Relaxed point defects in AlSi3Os4 (I4/mmm)

Each is one defect in a periodic cell, named by the atoms that it adds and removes. Nearby atoms may have rearranged, and its site needn't be the most stable one. Unless it was free, the lattice is the bulk crystal's, which may come from another functional.

One interstitial H atom (Al2HOs8Si6), relaxed in r2SCAN with the lattice free:
17
Lattice="4.2351 4.1557 0 4.2293 -4.1498 0 -6.3439 6.2248 -5.9392" pbc="T T T"
Os 0.002 1.96 -4.432
Os -2.012 4.118 -4.418
Os 2.022 4.124 -4.373
Os 0.013 6.283 -4.435
Si 2.127 2.032 -3.029
Si 2.13 6.207 -3.019
Si 0.012 4.107 -2.928
Si 4.245 4.132 -2.937
Os 4.137 2.049 -1.583
Os 2.116 -0.115 -1.524
Os 0.102 2.043 -1.539
Os 2.127 4.209 -1.521
Si 2.39 -2.102 -0.008
Al 4.238 -0.069 -0.008
H 4.715 1.776 -0.008
Si 2.094 2.059 -0.008
Al 4.253 4.123 -0.008
